Relaxed structures: I4/mcm Hf2Si(101) on Imma Zn2SnO4(100) [spinel (110)]

2 cells of Hf2Si(101) on 1 of Zn2SnO4(100), with [010] along [010]; the film is strained by +4.0% and −4.6% in the plane and +0.9% along its normal. The learned potential PET-MAD placed the film on the substrate, for up to three pairs of terminations. DFT then relaxed up to 6 Å on each side of the interface, with the rest of the substrate held and the rest of the film rigid, and the same atoms of each slab alone.

The interface (24 Hf, 64 O, 12 Si, 16 Sn and 32 Zn atoms), relaxed in r2SCAN+rVV10:
148
Lattice="6.236 0 0 0 8.6596 0 0 0 50.4" pbc="T T F"
O 6.038 6.796 7.23
O 0.669 1.798 7.424
Sn 0.138 8.655 7.863
Zn 0.736 5.498 8.019
O 4.754 8.602 9.022
Zn 1.648 1.905 9.105
O 1.516 4.312 9.147
O 1.656 8.512 9.126
O 4.718 4.628 9.214
Zn 4.628 6.718 9.315
Zn 4.685 1.179 10.524
O 3.034 2.311 10.457
Sn 3.134 4.346 10.51
O 0.119 2.265 10.577
Sn 6.201 4.283 10.629
O 6.176 6.345 10.66
O 3.19 6.373 10.66
Zn 1.556 7.447 10.687
O 1.583 4.298 11.959
O 4.642 4.304 12.002
Zn 1.571 2.182 12.091
Zn 4.68 6.451 12.138
O 1.563 0.047 12.225
O 4.673 8.648 12.194
Sn 0 0 13.592
Sn 3.118 0 13.592
O 0.106 2.038 13.592
O 3.013 2.038 13.592
Zn 4.677 3.108 13.592
Zn 1.559 5.552 13.592
O 3.224 6.622 13.592
O 6.13 6.622 13.592
O 1.559 0.006 14.991
O 4.677 8.654 14.991
Zn 1.559 2.165 15.088
Zn 4.677 6.495 15.088
O 1.559 4.324 15.185
O 4.677 4.335 15.185
Zn 4.677 1.222 16.584
O 0.106 2.292 16.584
O 3.013 2.292 16.584
Sn 0 4.33 16.584
Sn 3.118 4.33 16.584
O 3.224 6.368 16.584
O 6.13 6.368 16.584
Zn 1.559 7.438 16.584
O 1.559 4.324 17.983
O 4.677 4.335 17.983
Zn 1.559 2.165 18.08
Zn 4.677 6.495 18.08
O 1.559 0.006 18.177
O 4.677 8.654 18.177
Sn 0 0 19.576
Sn 3.118 0 19.576
O 0.106 2.038 19.576
O 3.013 2.038 19.576
Zn 4.677 3.108 19.576
Zn 1.559 5.552 19.576
O 3.224 6.622 19.576
O 6.13 6.622 19.576
O 1.559 0.006 20.975
O 4.677 8.654 20.975
Zn 1.559 2.165 21.072
Zn 4.677 6.495 21.072
O 1.559 4.324 21.169
O 4.677 4.335 21.169
Zn 4.677 1.222 22.568
O 0.106 2.292 22.568
O 3.013 2.292 22.568
Sn 0 4.33 22.568
Sn 3.118 4.33 22.568
O 3.224 6.368 22.568
O 6.13 6.368 22.568
Zn 1.559 7.438 22.568
O 1.559 4.324 23.968
O 4.677 4.335 23.968
Zn 1.559 2.165 24.064
Zn 4.677 6.495 24.064
O 1.559 0.006 24.161
O 4.677 8.654 24.161
Sn 0 0 25.561
Sn 3.118 0 25.561
O 0.106 2.038 25.561
O 3.013 2.038 25.561
Zn 4.677 3.108 25.561
Zn 1.559 5.552 25.561
O 3.224 6.622 25.561
O 6.13 6.622 25.561
O 4.671 8.647 26.927
Zn 4.66 6.446 26.999
O 1.565 8.636 26.984
Zn 1.58 2.188 27.058
O 4.655 4.314 27.186
O 1.614 4.375 27.15
Zn 4.665 1.341 28.385
O 0.121 2.311 28.441
Sn 0.037 4.323 28.522
O 6.055 6.34 28.498
Zn 1.546 7.332 28.516
O 2.99 2.33 28.612
Sn 3.139 4.369 28.622
O 3.288 6.387 28.591
O 1.548 4.328 29.912
Zn 4.758 6.873 29.924
O 4.78 0.244 29.975
O 4.792 4.182 30.022
Zn 1.707 2.308 30.177
O 1.248 7.487 30.451
Zn 0.287 0.592 30.857
Sn 3.499 8.537 31.669
O 3.061 2.954 31.807
Hf 5.076 3.368 31.885
Hf 1.288 6.638 32.221
O 6.085 5.063 32.426
Si 2.709 4.365 32.853
Hf 1.66 1.798 33.091
Si 5.787 8.635 33.059
Hf 4.572 6.223 33.22
Hf 0.494 4.324 34.482
Hf 3.511 0.08 34.612
Si 5.694 1.768 34.777
Si 2.519 6.088 34.9
Hf 3.591 3.484 35.275
Hf 0.437 7.78 35.351
Hf 1.642 1.703 36.505
Hf 4.754 6.026 36.521
Si 5.756 3.424 36.913
Si 2.613 7.741 36.956
Hf 4.771 0.798 37.292
Hf 1.655 5.111 37.316
Hf 3.555 3.367 38.576
Hf 0.437 7.697 38.576
Si 2.591 0.745 38.97
Si 5.709 5.075 38.97
Hf 0.44 2.457 39.333
Hf 3.558 6.786 39.333
Hf 4.764 0.711 40.657
Hf 1.646 5.041 40.657
Si 2.613 2.397 40.963
Si 5.731 6.727 40.963
Hf 4.757 4.105 41.417
Hf 1.639 8.435 41.417
Hf 0.451 2.287 42.603
Hf 3.568 6.617 42.603
Si 2.553 4.067 43.158
Si 5.671 8.397 43.158
Hf 3.578 1.466 43.285
Hf 0.46 5.795 43.285

The strained slab of I4/mcm Hf2Si(101) alone (24 Hf and 12 Si atoms), relaxed in r2SCAN+rVV10:
36
Lattice="6.236 0 0 0 8.6596 0 0 0 24" pbc="T T F"
Hf 4.773 2.724 6.667
Hf 1.655 7.055 6.666
Si 5.735 0.086 6.798
Si 2.617 4.417 6.798
Hf 1.636 1.845 7.339
Hf 4.754 6.174 7.339
Hf 3.554 0.053 8.528
Hf 0.436 4.383 8.528
Si 5.72 1.743 8.964
Si 2.602 6.073 8.964
Hf 3.559 3.427 9.295
Hf 0.442 7.757 9.294
Hf 1.645 1.697 10.608
Hf 4.763 6.027 10.608
Si 5.736 3.395 10.966
Si 2.618 7.725 10.966
Hf 4.761 0.784 11.366
Hf 1.643 5.114 11.366
Hf 3.547 3.36 12.636
Hf 0.429 7.69 12.636
Si 2.583 0.738 13.031
Si 5.701 5.068 13.031
Hf 0.431 2.45 13.393
Hf 3.549 6.78 13.393
Hf 4.755 0.704 14.718
Hf 1.637 5.034 14.718
Si 2.604 2.39 15.024
Si 5.722 6.72 15.024
Hf 4.749 4.099 15.477
Hf 1.631 8.428 15.477
Hf 0.442 2.281 16.663
Hf 3.56 6.611 16.663
Si 2.545 4.061 17.218
Si 5.663 8.39 17.218
Hf 3.57 1.459 17.346
Hf 0.452 5.789 17.346

The interface (24 Hf, 64 O, 12 Si, 16 Sn and 32 Zn atoms), relaxed in r2SCAN+rVV10:
148
Lattice="6.236 0 0 0 8.6596 0 0 0 50.4" pbc="T T F"
O 4.678 8.449 7.474
O 1.559 8.485 7.517
Zn 4.679 6.546 7.679
Sn 0.044 0.073 8.752
Sn 3.076 0.074 8.75
O 3.232 6.504 8.897
O 6.124 6.5 8.897
O 0.079 2.069 8.984
O 3.04 2.07 8.984
Zn 4.679 2.835 9.344
Zn 1.561 5.753 9.266
O 4.678 8.624 10.228
Zn 1.561 2.143 10.338
O 1.56 8.603 10.272
Zn 4.676 6.604 10.501
O 1.56 4.321 10.556
O 4.676 4.372 10.555
Zn 4.676 1.171 11.867
O 0.1 2.283 11.93
O 3.015 2.283 11.931
Sn 3.12 4.318 11.949
Sn 6.234 4.318 11.947
O 3.209 6.367 11.932
O 6.143 6.367 11.931
Zn 1.559 7.493 11.902
O 1.559 4.324 13.33
O 4.677 4.335 13.33
Zn 1.559 2.165 13.427
Zn 4.677 6.495 13.427
O 1.559 0.006 13.524
O 4.677 8.654 13.524
Sn 0 0 14.923
Sn 3.118 0 14.923
O 0.106 2.038 14.923
O 3.013 2.038 14.923
Zn 4.677 3.108 14.923
Zn 1.559 5.552 14.923
O 3.224 6.622 14.923
O 6.13 6.622 14.923
O 1.559 0.006 16.323
O 4.677 8.654 16.323
Zn 1.559 2.165 16.419
Zn 4.677 6.495 16.419
O 1.559 4.324 16.517
O 4.677 4.335 16.517
Zn 4.677 1.222 17.916
O 0.106 2.292 17.916
O 3.013 2.292 17.916
Sn 0 4.33 17.916
Sn 3.118 4.33 17.916
O 3.224 6.368 17.916
O 6.13 6.368 17.916
Zn 1.559 7.438 17.916
O 1.559 4.324 19.315
O 4.677 4.335 19.315
Zn 1.559 2.165 19.412
Zn 4.677 6.495 19.412
O 1.559 0.006 19.509
O 4.677 8.654 19.509
Sn 0 0 20.908
Sn 3.118 0 20.908
O 0.106 2.038 20.908
O 3.013 2.038 20.908
Zn 4.677 3.108 20.908
Zn 1.559 5.552 20.908
O 3.224 6.622 20.908
O 6.13 6.622 20.908
O 1.559 0.006 22.307
O 4.677 8.654 22.307
Zn 1.559 2.165 22.404
Zn 4.677 6.495 22.404
O 1.559 4.324 22.501
O 4.677 4.335 22.501
Zn 4.677 1.222 23.9
O 0.106 2.292 23.9
O 3.013 2.292 23.9
Sn 0 4.33 23.9
Sn 3.118 4.33 23.9
O 3.224 6.368 23.9
O 6.13 6.368 23.9
Zn 1.559 7.438 23.9
O 1.559 4.324 25.299
O 4.677 4.335 25.299
Zn 1.559 2.165 25.396
Zn 4.677 6.495 25.396
O 1.559 0.006 25.493
O 4.677 8.654 25.493
Zn 4.699 3.04 26.79
Zn 1.559 5.613 26.808
Sn 3.118 0.003 26.893
O 0.129 2.015 26.916
O 3.004 2.035 26.924
O 3.24 6.635 26.918
O 6.103 6.618 26.948
Sn 0.003 8.645 26.883
O 4.688 0.029 28.309
O 4.723 4.307 28.342
O 1.55 8.623 28.291
Zn 1.542 2.05 28.445
O 1.533 4.346 28.365
Zn 4.658 6.61 28.479
Sn 3.141 4.24 29.625
Sn 6.233 4.405 29.723
O 0.148 2.361 29.942
O 3.276 6.242 29.935
Zn 4.732 1.181 29.975
O 2.952 2.247 29.965
O 6.057 6.401 30.106
Zn 1.574 7.545 30.055
O 1.594 4.21 31.117
O 4.646 4.313 31.121
Zn 3.035 0.141 31.602
Hf 1.22 2.127 31.865
Hf 4.506 6.385 31.889
Si 5.242 0.571 32.398
Si 1.899 5.089 32.588
Hf 4.247 3.254 32.917
Hf 1.091 7.601 32.984
Hf 3.028 0.697 34.233
Hf 6.118 5.001 34.284
Si 2.009 3.281 34.414
Si 5.132 7.579 34.51
Hf 6.136 1.578 34.816
Hf 3.055 5.878 34.858
Hf 4.183 3.269 36.178
Hf 1.087 7.612 36.176
Si 2.023 1.58 36.589
Si 5.152 5.934 36.599
Hf 1.075 4.209 36.947
Hf 4.189 8.551 36.962
Hf 6.093 1.636 38.227
Hf 2.974 5.966 38.227
Si 5.128 4.258 38.621
Si 2.01 8.588 38.621
Hf 2.977 2.546 38.984
Hf 6.095 6.876 38.984
Hf 1.065 4.292 40.309
Hf 4.183 8.622 40.309
Si 5.15 2.606 40.615
Si 2.032 6.936 40.615
Hf 1.058 0.898 41.068
Hf 4.176 5.227 41.068
Hf 2.988 2.715 42.254
Hf 6.106 7.045 42.254
Si 5.09 0.936 42.809
Si 1.972 5.265 42.809
Hf 6.115 3.537 42.936
Hf 2.997 7.867 42.936
